Relaxed point defects in AgAcOSe (P4/nmm)

Each is one defect in a periodic cell, named by the atoms that it adds and removes. Nearby atoms may have rearranged, and its site needn't be the most stable one. Unless it was free, the lattice is the bulk crystal's, which may come from another functional.

Ac in place of one Ag atom (Ac13Ag11O12Se12, charge +1, atomic moments summing to 0.6 μB), loosely relaxed in r2SCAN:
48
Lattice="-4.2425 8.485 0 0 -4.2425 -9.5071 -8.485 -8.485 0" pbc="T T T"
Ag -3.238 -5.311 -9.474
Ag -5.383 -3.203 -9.47
Ac -9.404 -3.068 -9.487
Ag -1.126 -3.113 -9.482
Ag -5.281 1.118 -9.478
Ag -7.662 -9.301 -9.443
Se -9.604 -9.504 -7.709
Se -9.516 -5.375 -7.667
Se -5.289 -5.339 -7.702
Se -5.262 -1.039 -7.687
Se -5.292 3.216 -7.723
Se -9.755 -0.972 -7.488
Ac -3.156 -3.182 -6.06
Ac -7.45 -7.416 -5.96
Ac -11.739 -3.18 -5.962
Ac -7.377 -3.207 -5.997
Ac -7.416 1.045 -6.037
Ac -3.189 1.066 -6.031
O -9.558 -3.214 -4.783
O -5.274 -3.204 -4.781
O -7.406 -1.094 -4.802
O -3.168 -1.057 -4.788
O -5.296 1.052 -4.778
O -7.405 3.18 -4.778
O -7.468 -9.546 -4.696
O -9.577 -7.412 -4.717
O -7.414 -5.287 -4.709
O -1.09 -3.189 -4.72
O -9.539 1.058 -4.729
O -3.205 3.188 -4.726
Ac -9.539 -1.102 -3.56
Ac -9.577 -5.295 -3.468
Ac -5.259 -5.282 -3.524
Ac -5.264 -1.071 -3.516
Ac -1.105 -1.045 -3.453
Ac -5.315 3.159 -3.468
Se -7.299 0.831 -1.98
Se -7.489 -7.391 -1.796
Se -7.416 -3.232 -1.84
Se -3.135 -3.097 -1.818
Se -3.183 5.307 -1.797
Se -3.207 1.063 -1.737
Ag -5.19 -3.52 -0.086
Ag -9.625 -2.973 -0.082
Ag -11.857 -1.066 -0.079
Ag -7.147 3.297 -0.08
Ag -7.124 -1.345 -0.031
Ag -3.228 3.214 -0.002
